Relaxed surfaces of Tc4Al6Sr9La6O35 (Immm)

Miller indices refer to the conventional cell with roughly a = 19.2 Å, b = 3.8 Å, c = 20.4 Å. A slab's termination, or an adsorbate's site, needn't be the most stable one. Unless it was free, the lattice is the bulk crystal's, which may come from another functional.

A (101) slab (12 Al, 12 La, 70 O, 18 Sr and 8 Tc atoms), relaxed in r2SCAN:
120
Lattice="7.7146 0 0 -1.9287 13.9551 0 0 0 29.5784" pbc="T T F"
O 5.758 4.689 7.887
O 1.913 2.327 8.114
O 5.793 1.933 8.17
O 1.941 9.691 8.241
O 5.793 9.721 8.219
La 3.985 3.167 8.601
La -0.138 3.334 8.598
O 0.4 5.871 8.846
O 3.694 5.955 9.03
La -0.004 8.738 9.072
Al 5.518 5.754 9.217
La 3.878 8.831 9.174
Sr 1.912 0.161 9.327
O 0.007 11.278 9.251
O 3.863 11.318 9.283
Sr 3.87 13.873 9.343
Al 1.899 11.115 9.411
Al 5.83 11.121 9.404
Al 1.996 5.911 9.494
O 5.835 7.259 10.13
O 1.878 12.787 10.267
O 5.843 12.775 10.279
O 1.936 7.375 10.475
O 0.018 1.62 10.616
O 3.836 1.608 10.587
O 5.741 4.618 10.622
O 1.984 4.632 10.724
O 1.943 10.034 10.836
O 5.783 10.007 10.811
La -0.046 5.999 11.708
La 3.855 6.015 11.845
O 5.786 0.023 11.893
Tc 0.002 0.062 11.905
O 1.929 0.06 11.948
Tc 3.856 0.06 11.897
O -0.03 8.461 11.876
O 3.904 8.463 11.883
Al 1.92 8.556 11.934
Al 5.799 8.587 11.958
Sr 0.007 11.232 11.956
Sr 3.86 11.211 11.991
Sr 1.925 2.695 12.12
Sr 5.784 2.683 12.116
O 5.802 6.966 13.08
O 1.928 7.006 13.175
O -0.023 4.215 13.326
O 1.937 12.529 13.269
O 5.783 12.51 13.269
O 3.882 1.338 13.437
O 3.868 4.233 13.385
O 1.937 9.706 13.417
O 5.789 9.69 13.45
O -0.029 1.32 13.452
Sr 0.014 8.559 14.524
Sr 3.852 8.575 14.543
Sr 1.929 0.004 14.782
Tc -0.009 2.794 14.808
O 1.925 2.772 14.79
Tc 3.858 2.789 14.826
O 5.782 2.781 14.824
O 0.004 11.174 14.755
Tc 1.928 11.166 14.752
O 3.861 11.184 14.788
Tc 5.794 11.162 14.77
Sr 3.857 13.952 14.796
Sr 1.934 5.38 15.036
Sr 5.772 5.396 15.054
O -0.003 4.265 16.128
O 1.904 12.617 16.142
O 5.815 12.635 16.127
O 3.849 4.249 16.161
O 1.918 9.722 16.194
O 0.003 1.445 16.309
O 3.849 1.426 16.309
O 5.809 9.74 16.252
O 3.858 6.949 16.403
O -0.016 6.989 16.498
Sr 0.002 11.272 17.462
Sr 3.861 11.26 17.458
Sr 1.926 2.744 17.587
Sr 5.779 2.723 17.622
Al -0.013 5.368 17.62
Al 3.866 5.399 17.644
O 3.857 13.895 17.631
O 1.881 5.492 17.695
O 5.816 5.494 17.702
La 1.931 7.94 17.733
O 0 13.932 17.685
Tc 1.93 13.895 17.682
Tc 5.784 13.894 17.673
La 5.832 7.956 17.87
O 3.843 3.921 18.743
O 0.003 3.948 18.767
O 3.802 9.323 18.854
O 0.045 9.337 18.957
O 1.95 12.348 18.992
O 5.767 12.335 18.962
O 3.85 6.58 19.103
O -0.057 1.18 19.299
O 3.908 1.168 19.311
O -0.049 6.696 19.449
Al 3.79 8.044 20.084
Sr 1.916 0.082 20.236
Al -0.044 2.834 20.174
Al 3.887 2.84 20.167
O 1.923 2.638 20.295
O 5.779 2.677 20.327
Sr 3.874 13.794 20.252
La 1.908 5.124 20.404
Al 0.268 8.201 20.361
La 5.79 5.217 20.506
O 2.092 8 20.548
O 5.386 8.085 20.732
La 5.924 10.621 20.98
La 1.801 10.788 20.977
O 3.845 4.264 21.337
O -0.007 4.234 21.359
O -0.007 12.022 21.409
O 3.873 11.628 21.465
O 0.028 9.266 21.691

A (101) slab (12 Al, 12 La, 70 O, 18 Sr and 8 Tc atoms, net moment 1.5 μB), relaxed in r2SCAN with the first 78 atoms held:
120
Lattice="7.7146 0 0 -1.9287 13.9551 0 0 0 33.4714" pbc="T T F"
O 0 2.125 12.092
Tc 1.929 2.133 12.101
O 3.857 2.125 12.092
Tc 5.786 2.133 12.101
Sr 0 4.733 12.347
Sr 3.857 4.733 12.347
O 0 8.989 13.394
O 3.857 8.989 13.394
O 0 11.834 13.398
O 3.857 11.834 13.398
O 1.929 0.671 13.453
O 5.786 0.671 13.453
O 1.929 3.485 13.558
O 5.786 3.485 13.558
O 1.929 6.241 13.636
O 5.786 6.241 13.636
Sr 1.929 10.558 14.613
Sr 5.786 10.558 14.613
Tc 0 13.205 14.847
O 1.929 13.195 14.839
Tc 3.857 13.205 14.847
O 5.786 13.195 14.839
Sr 0 2.074 14.927
Sr 3.857 2.074 14.927
Al 1.929 4.733 14.947
Al 5.786 4.733 14.947
O 0 4.783 14.995
O 3.857 4.783 14.995
La 0 7.269 15.074
La 3.857 7.269 15.074
O 0 11.699 16.24
O 3.857 11.699 16.24
O 1.929 0.638 16.269
O 5.786 0.638 16.269
O 1.929 3.388 16.306
O 5.786 3.388 16.306
O 1.929 6.052 16.324
O 5.786 6.052 16.324
O 1.929 8.779 16.307
O 5.786 8.779 16.307
Sr 1.929 13.323 17.456
Sr 5.786 13.323 17.456
O 0 2.009 17.636
Al 1.929 1.965 17.583
O 3.857 2.009 17.636
Al 5.786 1.965 17.583
La 0 4.622 17.603
La 3.857 4.622 17.603
O 0 7.349 17.668
Al 1.929 7.332 17.686
O 3.857 7.349 17.668
Al 5.786 7.332 17.686
La 0 9.937 17.876
La 3.857 9.937 17.876
O 1.929 0.581 19.025
O 5.786 0.581 19.025
O 1.929 3.275 18.969
O 5.786 3.275 18.969
O 1.929 5.952 18.999
O 5.786 5.952 18.999
O 1.929 8.629 19.03
O 5.786 8.629 19.03
O 1.929 11.323 18.973
O 5.786 11.323 18.973
La 0 1.966 20.123
La 3.857 1.966 20.123
O 0 4.554 20.33
Al 1.929 4.572 20.313
O 3.857 4.554 20.33
Al 5.786 4.572 20.313
La 0 7.282 20.396
La 3.857 7.282 20.396
O 0 9.894 20.363
Al 1.929 9.939 20.415
O 3.857 9.894 20.363
Al 5.786 9.939 20.415
Sr 0 12.536 20.542
Sr 3.857 12.536 20.542
O 1.929 0.915 8.268
O 5.786 0.915 8.268
Tc 0 13.343 9.334
O 1.929 13.277 9.297
Tc 3.857 13.343 9.334
O 5.786 13.277 9.297
Sr 0 2.061 9.419
Sr 3.858 2.061 9.419
O 0 11.786 10.601
O 3.857 11.786 10.601
O 1.929 3.484 10.669
O 5.786 3.484 10.669
O 1.929 0.519 10.866
O 5.786 0.519 10.866
O 1.929 10.413 12.007
O 5.786 10.413 12.007
Sr 1.929 13.19 12.006
Sr 5.786 13.19 12.006
Tc 0 10.438 12.057
Tc 3.857 10.438 12.057
O 1.929 3.142 21.649
O 5.786 3.142 21.649
O 1.929 5.845 21.654
O 5.786 5.845 21.654
O 1.929 8.496 21.683
O 5.786 8.496 21.683
O 1.929 11.268 21.766
O 5.786 11.268 21.766
La -0.001 4.61 22.849
La 3.856 4.61 22.849
Sr 0 9.834 22.916
Sr 3.857 9.834 22.916
O 0 7.079 22.952
O 3.857 7.079 22.952
Al 1.928 7.178 23.031
Al 5.786 7.178 23.031
O 1.929 5.593 24.254
O 5.786 5.593 24.254
O 1.929 8.385 24.461
O 5.786 8.385 24.461
Sr 0 7.158 25.379
Sr 3.857 7.158 25.379
